Relaxed surfaces of Ta4MoFe (P4/mmm)

Miller indices refer to the conventional cell with roughly a = 3.2 Å, c = 9.8 Å. A slab's termination, or an adsorbate's site, needn't be the most stable one. Unless it was free, the lattice is the bulk crystal's, which may come from another functional.

A (110) slab (8 Fe, 8 Mo and 32 Ta atoms), relaxed in RPBE:
48
Lattice="4.5319 0 0 0 19.6416 0 0 0 21.6979" pbc="T T F"
Mo 2.266 0 7.457
Ta 0 1.583 7.496
Ta 2.266 3.431 7.544
Ta 2.266 6.39 7.544
Ta 0 8.238 7.496
Mo 2.266 9.821 7.457
Ta 0 11.403 7.496
Ta 2.266 13.252 7.544
Ta 2.266 16.21 7.544
Ta 0 18.059 7.496
Fe 0 4.91 7.737
Fe 0 14.731 7.737
Mo 0 0 9.687
Ta 2.266 1.615 9.69
Ta 0 3.388 9.712
Fe 2.266 4.91 9.707
Ta 0 6.433 9.712
Ta 2.266 8.206 9.69
Mo 0 9.821 9.687
Ta 2.266 11.435 9.69
Ta 0 13.209 9.712
Fe 2.266 14.731 9.707
Ta 0 16.253 9.712
Ta 2.266 18.027 9.69
Mo 2.266 0 12.011
Ta 0 1.615 12.008
Ta 2.266 3.388 11.986
Fe 0 4.91 11.991
Ta 2.266 6.433 11.986
Ta 0 8.206 12.008
Mo 2.266 9.821 12.011
Ta 0 11.435 12.008
Ta 2.266 13.209 11.986
Fe 0 14.731 11.991
Ta 2.266 16.253 11.986
Ta 0 18.027 12.008
Fe 2.266 4.91 13.961
Fe 2.266 14.731 13.961
Mo 0 0 14.241
Ta 2.266 1.583 14.202
Ta 0 3.431 14.154
Ta 0 6.39 14.154
Ta 2.266 8.238 14.202
Mo 0 9.821 14.241
Ta 2.266 11.403 14.202
Ta 0 13.252 14.154
Ta 0 16.21 14.154
Ta 2.266 18.059 14.202

A (110) slab with N added as an adsorbate (16 Fe, 16 Mo, 1 N and 64 Ta atoms, net moment 0.2 μB), relaxed in RPBE with the first 48 atoms held:
97
Lattice="9.0638 0 0 0 19.6416 0 0 0 21.6979" pbc="T T F"
Mo 2.266 0 6.207
Mo 6.798 0 6.207
Ta 0 1.583 6.246
Ta 4.532 1.583 6.246
Ta 0 8.238 6.246
Ta 4.532 8.238 6.246
Mo 2.266 9.821 6.207
Mo 6.798 9.821 6.207
Ta 0 11.403 6.246
Ta 4.532 11.403 6.246
Ta 0 18.059 6.246
Ta 4.532 18.059 6.246
Ta 2.266 3.431 6.294
Ta 6.798 3.431 6.294
Ta 2.266 6.39 6.294
Ta 6.798 6.39 6.294
Ta 2.266 13.252 6.294
Ta 6.798 13.252 6.294
Ta 2.266 16.21 6.294
Ta 6.798 16.21 6.294
Fe 0 4.91 6.487
Fe 4.532 4.91 6.487
Fe 0 14.731 6.487
Fe 4.532 14.731 6.487
Mo 0 0 8.437
Mo 4.532 0 8.437
Ta 2.266 1.615 8.44
Ta 6.798 1.615 8.44
Ta 2.266 8.206 8.44
Ta 6.798 8.206 8.44
Mo 0 9.821 8.437
Mo 4.532 9.821 8.437
Ta 2.266 11.435 8.44
Ta 6.798 11.435 8.44
Ta 2.266 18.027 8.44
Ta 6.798 18.027 8.44
Ta 0 3.388 8.462
Ta 4.532 3.388 8.462
Fe 2.266 4.91 8.457
Fe 6.798 4.91 8.457
Ta 0 6.433 8.462
Ta 4.532 6.433 8.462
Ta 0 13.209 8.462
Ta 4.532 13.209 8.462
Fe 2.266 14.731 8.457
Fe 6.798 14.731 8.457
Ta 0 16.253 8.462
Ta 4.532 16.253 8.462
Ta 0 1.664 10.737
Ta 2.272 3.405 10.727
Ta 6.792 3.405 10.727
Fe 0 4.919 10.726
Fe 4.532 4.925 10.731
Ta 2.265 6.436 10.73
Ta 6.799 6.436 10.73
Ta 0 11.419 10.747
Ta 2.268 13.2 10.736
Ta 6.796 13.2 10.736
Fe 0 14.688 10.663
Fe 4.532 14.732 10.737
Mo 2.26 0.017 10.781
Mo 6.804 0.017 10.781
Ta 4.532 1.62 10.757
Ta 0 8.202 10.756
Ta 4.532 8.201 10.754
Mo 2.268 9.811 10.759
Mo 6.796 9.811 10.759
Ta 4.532 11.429 10.75
Ta 2.283 16.246 10.751
Ta 6.781 16.246 10.751
Ta 0 18.033 10.79
Ta 4.532 18.037 10.795
Fe 2.263 4.933 12.707
Fe 6.801 4.933 12.707
Fe 2.34 14.691 12.721
Fe 6.724 14.691 12.721
Ta 0 15.982 12.848
Ta 0 3.447 12.928
Ta 4.532 3.469 12.902
Ta 0 6.387 12.906
Ta 4.532 6.408 12.913
Ta 0 13.126 12.926
Ta 4.532 13.245 12.901
Ta 4.532 16.244 12.95
Mo 0 0.338 13.033
Ta 2.329 1.657 12.968
Ta 6.735 1.657 12.968
Ta 2.262 8.224 12.955
Ta 6.802 8.224 12.955
Mo 0 9.823 12.989
Mo 4.532 9.799 12.986
Ta 2.284 11.379 12.956
Ta 6.78 11.379 12.956
Ta 2.207 18.085 12.957
Ta 6.857 18.085 12.957
Mo 4.532 19.635 13.024
N 0 17.948 13.28

A (110) slab with N added as an adsorbate (16 Fe, 16 Mo, 1 N and 64 Ta atoms, net moment 1.3 μB), relaxed in RPBE with the first 48 atoms held:
97
Lattice="9.0638 0 0 0 19.6416 0 0 0 21.6979" pbc="T T F"
Mo 2.266 0 6.207
Mo 6.798 0 6.207
Ta 0 1.583 6.246
Ta 4.532 1.583 6.246
Ta 0 8.238 6.246
Ta 4.532 8.238 6.246
Mo 2.266 9.821 6.207
Mo 6.798 9.821 6.207
Ta 0 11.403 6.246
Ta 4.532 11.403 6.246
Ta 0 18.059 6.246
Ta 4.532 18.059 6.246
Ta 2.266 3.431 6.294
Ta 6.798 3.431 6.294
Ta 2.266 6.39 6.294
Ta 6.798 6.39 6.294
Ta 2.266 13.252 6.294
Ta 6.798 13.252 6.294
Ta 2.266 16.21 6.294
Ta 6.798 16.21 6.294
Fe 0 4.91 6.487
Fe 4.532 4.91 6.487
Fe 0 14.731 6.487
Fe 4.532 14.731 6.487
Mo 0 0 8.437
Mo 4.532 0 8.437
Ta 2.266 1.615 8.44
Ta 6.798 1.615 8.44
Ta 2.266 8.206 8.44
Ta 6.798 8.206 8.44
Mo 0 9.821 8.437
Mo 4.532 9.821 8.437
Ta 2.266 11.435 8.44
Ta 6.798 11.435 8.44
Ta 2.266 18.027 8.44
Ta 6.798 18.027 8.44
Ta 0 3.388 8.462
Ta 4.532 3.388 8.462
Fe 2.266 4.91 8.457
Fe 6.798 4.91 8.457
Ta 0 6.433 8.462
Ta 4.532 6.433 8.462
Ta 0 13.209 8.462
Ta 4.532 13.209 8.462
Fe 2.266 14.731 8.457
Fe 6.798 14.731 8.457
Ta 0 16.253 8.462
Ta 4.532 16.253 8.462
Ta 2.265 3.387 10.732
Ta 6.798 3.386 10.731
Fe 4.533 4.899 10.735
Fe 9.062 4.899 10.734
Ta 2.265 6.418 10.728
Ta 6.798 6.417 10.725
Mo 2.266 9.768 10.746
Fe 4.535 14.738 10.734
Fe 9.061 14.739 10.734
Ta 2.266 16.273 10.71
Ta 6.797 16.258 10.739
Ta 4.534 18.041 10.749
Ta 9.061 18.041 10.749
Mo 2.266 0.007 10.756
Mo 6.798 0.015 10.758
Ta 0.003 1.621 10.754
Ta 4.529 1.621 10.755
Ta 4.539 8.182 10.757
Ta 9.057 8.183 10.757
Mo 6.798 9.821 10.763
Ta 0.001 11.413 10.776
Ta 4.531 11.413 10.776
Ta 2.266 13.204 10.768
Ta 6.798 13.2 10.771
Fe 2.264 4.897 12.699
Fe 6.798 4.894 12.703
Fe 6.797 14.729 12.747
Fe 2.266 15.059 12.817
Ta 0.005 3.421 12.911
Ta 4.526 3.422 12.911
Ta 4.539 6.361 12.908
Ta 9.056 6.361 12.908
Ta 6.797 8.205 12.946
Ta 0.101 13.259 12.893
Ta 4.431 13.259 12.893
Ta 4.56 16.257 12.904
Ta 9.034 16.257 12.903
Mo 0.003 0.022 12.995
Mo 4.527 0.022 12.995
Ta 2.266 1.582 12.957
Ta 6.797 1.596 12.953
Ta 2.265 8.168 12.969
Mo 4.574 9.745 13.004
Mo 9.02 9.747 13.004
Ta 2.266 11.173 12.994
Ta 6.797 11.412 12.986
Ta 2.266 18.067 12.968
Ta 6.797 18.112 12.952
N 2.266 13.227 13.169
